Relaxed crystal structures

KGaZrSe4 (C2/m), relaxed in HSE06:
{"group": "C2/m", "cell": {"a": 12.604, "b": 7.905, "c": 9.321, "beta": 114.38}, "sites": [["K", "4i", 0.3439, 0, 0.4731], ["Zr", "4g", 0, 0.2478, 0], ["Ga", "4i", 0.8435, 0, 0.1522], ["Se", "8j", 0.9515, 0.2529, 0.251], ["Se", "4i", 0.1616, 0, 0.1126], ["Se", "4i", 0.6548, 0, 0.1662]]}

KGaZrSe4 (C2/m), relaxed in HSE06:
{"group": "C2/m", "cell": {"a": 13.643, "b": 7.434, "c": 9.507, "beta": 121.24}, "sites": [["K", "4i", 0.375, 0, 0.508], ["Ga", "4g", 0, 0.2537, 0], ["Zr", "4i", 0.755, 0, 0.0037], ["Se", "8j", 0.8962, 0.2537, 0.1989], ["Se", "4i", 0.1353, 0, 0.1696], ["Se", "4i", 0.6404, 0, 0.1709]]}

KLa2GaSe5 (I4/mcm), relaxed in HSE06:
{"group": "I4/mcm", "cell": {"a": 8.393, "c": 14.215}, "sites": [["K", "4a", 0, 0, 0.25], ["La", "8h", 0.1624, 0.6624, 0], ["Ga", "4b", 0, 0.5, 0.25], ["Se", "4c", 0, 0, 0], ["Se", "16l", 0.1442, 0.6442, 0.6341]]}

KAc2GaSe5 (I4/mcm), relaxed in HSE06:
{"group": "I4/mcm", "cell": {"a": 8.642, "c": 14.314}, "sites": [["K", "4a", 0, 0, 0.25], ["Ac", "8h", 0.1641, 0.6641, 0], ["Ga", "4b", 0, 0.5, 0.25], ["Se", "4c", 0, 0, 0], ["Se", "16l", 0.1425, 0.6425, 0.6369]]}

RbAc2GaSe5 (I4/mcm), relaxed in HSE06:
{"group": "I4/mcm", "cell": {"a": 8.667, "c": 14.385}, "sites": [["Rb", "4a", 0, 0, 0.25], ["Ac", "8h", 0.1645, 0.6645, 0], ["Ga", "4b", 0, 0.5, 0.25], ["Se", "4c", 0, 0, 0], ["Se", "16l", 0.1414, 0.6414, 0.6361]]}

Ba2LuGaSe5 (Cmc21), relaxed in r2SCAN:
{"group": "Cmc2_1", "cell": {"a": 4.167, "b": 18.92, "c": 13.364}, "sites": [["Ba", "4a", 0, 0.6286, 0.181], ["Ba", "4a", 0, 0.3784, 0.3195], ["Lu", "4a", 0, 0.295, -0.0207], ["Ga", "4a", 0, 0.9397, 0.0775], ["Se", "4a", 0, 0.8142, 0.1274], ["Se", "4a", 0, 0.7968, 0.8418], ["Se", "4a", 0, 0.4524, -0.0258], ["Se", "4a", 0, 0.1527, -0.0018], ["Se", "4a", 0, 0.0003, 0.2311]]}

Ba2LuGaSe5 (Cmc21), relaxed in HSE06:
{"group": "Cmc2_1", "cell": {"a": 4.167, "b": 18.981, "c": 13.373}, "sites": [["Ba", "4a", 0, 0.6278, 0.181], ["Ba", "4a", 0, 0.3783, 0.3198], ["Lu", "4a", 0, 0.2945, 0.979], ["Ga", "4a", 0, 0.9389, 0.0768], ["Se", "4a", 0, 0.8139, 0.1272], ["Se", "4a", 0, 0.796, 0.8406], ["Se", "4a", 0, 0.4511, 0.9738], ["Se", "4a", 0, 0.1519, 0.9984], ["Se", "4a", 0, -0.0004, 0.2303]]}

Ba2HoGaSe5 (Cmc21), relaxed in HSE06:
{"group": "Cmc2_1", "cell": {"a": 4.184, "b": 18.981, "c": 13.414}, "sites": [["Ba", "4a", 0, 0.6275, 0.181], ["Ba", "4a", 0, 0.3785, 0.3219], ["Ho", "4a", 0, 0.2957, 0.9805], ["Ga", "4a", 0, 0.94, 0.0804], ["Se", "4a", 0, 0.8149, 0.1304], ["Se", "4a", 0, 0.797, 0.8408], ["Se", "4a", 0, 0.4539, 0.9785], ["Se", "4a", 0, 0.1518, 0.9997], ["Se", "4a", 0, 0.0001, 0.2338]]}

Ba2GaRhSe5 (P-1), relaxed in r2SCAN:
{"group": "P-1", "cell": {"a": 6.753, "b": 8.341, "c": 9.79, "alpha": 102.13, "beta": 98.63, "gamma": 107.79}, "sites": [["Ba", "2i", 0.0727, 0.4459, 0.251], ["Ba", "2i", 0.0862, 0.9704, 0.2643], ["Rh", "2i", 0.5029, 0.2463, 1.0003], ["Ga", "2i", 0.3387, 0.3828, 0.6952], ["Se", "2i", 0.9815, 0.738, 0.487], ["Se", "2i", 0.2538, 0.9329, 0.9633], ["Se", "2i", 0.2454, 0.4184, 0.9413], ["Se", "2i", 0.5022, 0.6892, 0.7339], ["Se", "2i", 0.5144, 0.1857, 0.7369]]}

Sr2ScGaSe5 (Cmc21), relaxed in r2SCAN:
{"group": "Cmc2_1", "cell": {"a": 4.023, "b": 18.267, "c": 12.776}, "sites": [["Sr", "4a", 0, 0.6287, 0.181], ["Sr", "4a", 0, 0.3804, 0.3181], ["Sc", "4a", 0, 0.291, 0.9754], ["Ga", "4a", 0, 0.9395, 0.0682], ["Se", "4a", 0, 0.8112, 0.126], ["Se", "4a", 0, 0.7926, 0.8358], ["Se", "4a", 0, 0.4501, 0.9587], ["Se", "4a", 0, 0.1489, 0.9966], ["Se", "4a", 0, 0.0011, 0.2293]]}

Sr2ScGaSe5 (Cmc21), relaxed in HSE06:
{"group": "Cmc2_1", "cell": {"a": 4.02, "b": 18.287, "c": 12.789}, "sites": [["Sr", "4a", 0, 0.6284, 0.181], ["Sr", "4a", 0, 0.3802, 0.3189], ["Sc", "4a", 0, 0.291, 0.9751], ["Ga", "4a", 0, 0.9387, 0.0676], ["Se", "4a", 0, 0.8106, 0.125], ["Se", "4a", 0, 0.792, 0.8355], ["Se", "4a", 0, 0.4489, 0.958], ["Se", "4a", 0, 0.1488, 0.9968], ["Se", "4a", 0, 0.0004, 0.2286]]}

Ba2ScGaSe5 (Cmc21), relaxed in r2SCAN:
{"group": "Cmc2_1", "cell": {"a": 4.123, "b": 18.799, "c": 13.259}, "sites": [["Ba", "4a", 0, 0.6304, 0.181], ["Ba", "4a", 0, 0.3779, 0.3142], ["Sc", "4a", 0, 0.2925, 0.9762], ["Ga", "4a", 0, 0.9379, 0.0698], ["Se", "4a", 0, 0.812, 0.1206], ["Se", "4a", 0, 0.7958, 0.8443], ["Se", "4a", 0, 0.4484, 0.9653], ["Se", "4a", 0, 0.1552, 0.9952], ["Se", "4a", 0, 0.9997, 0.2242]]}

Sr2LuGaSe5 (Cmc21), relaxed in r2SCAN:
{"group": "Cmc2_1", "cell": {"a": 4.064, "b": 18.458, "c": 12.848}, "sites": [["Sr", "4a", 0, 0.6267, 0.181], ["Sr", "4a", 0, 0.3812, 0.3222], ["Lu", "4a", 0, 0.2931, 0.9783], ["Ga", "4a", 0, 0.9414, 0.0741], ["Se", "4a", 0, 0.8143, 0.133], ["Se", "4a", 0, 0.7935, 0.8326], ["Se", "4a", 0, 0.4536, 0.9657], ["Se", "4a", 0, 0.1468, 0.9991], ["Se", "4a", 0, 0.0016, 0.2348]]}

Ba2TbGaSe5 (Cmc21), relaxed in HSE06:
{"group": "Cmc2_1", "cell": {"a": 4.199, "b": 19.012, "c": 13.442}, "sites": [["Ba", "4a", 0, 0.6269, 0.181], ["Ba", "4a", 0, 0.3788, 0.3231], ["Tb", "4a", 0, 0.2962, 0.9813], ["Ga", "4a", 0, 0.9407, 0.0829], ["Se", "4a", 0, 0.8158, 0.1326], ["Se", "4a", 0, 0.7973, 0.8402], ["Se", "4a", 0, 0.4557, 0.9816], ["Se", "4a", 0, 0.1513, 0.0004], ["Se", "4a", 0, 0.0005, 0.2361]]}

Ba2HoGaSe5 (P-1), relaxed in HSE06:
{"group": "P-1", "cell": {"a": 7.357, "b": 8.694, "c": 9.481, "alpha": 103.47, "beta": 102.99, "gamma": 107.33}, "sites": [["Ba", "2i", 0.1308, 0.4767, 0.2878], ["Ba", "2i", 0.1556, 0.988, 0.2919], ["Ho", "2i", 0.4976, 0.2297, 0.9981], ["Ga", "2i", 0.3099, 0.3736, 0.6894], ["Se", "2i", 0.0044, 0.7559, 0.5048], ["Se", "2i", 0.2081, 0.9117, 0.946], ["Se", "2i", 0.2158, 0.4095, 0.9264], ["Se", "2i", 0.4891, 0.655, 0.6916], ["Se", "2i", 0.4921, 0.1857, 0.6885]]}

Ba2HoGaSe5 (Pnma), relaxed in HSE06:
{"group": "Pnma", "cell": {"a": 12.549, "b": 8.835, "c": 9.525}, "sites": [["Ba", "8d", 0.1779, -0.0052, 0.8844], ["Ho", "4c", 0.0081, 0.25, 0.538], ["Ga", "4c", 0.0994, 0.25, 0.1786], ["Se", "4c", -0.0063, 0.25, 0.9773], ["Se", "4c", 0.2863, 0.25, 0.1187], ["Se", "8d", 0.0573, 0.0339, 0.328], ["Se", "4c", 0.2079, 0.25, 0.6333]]}
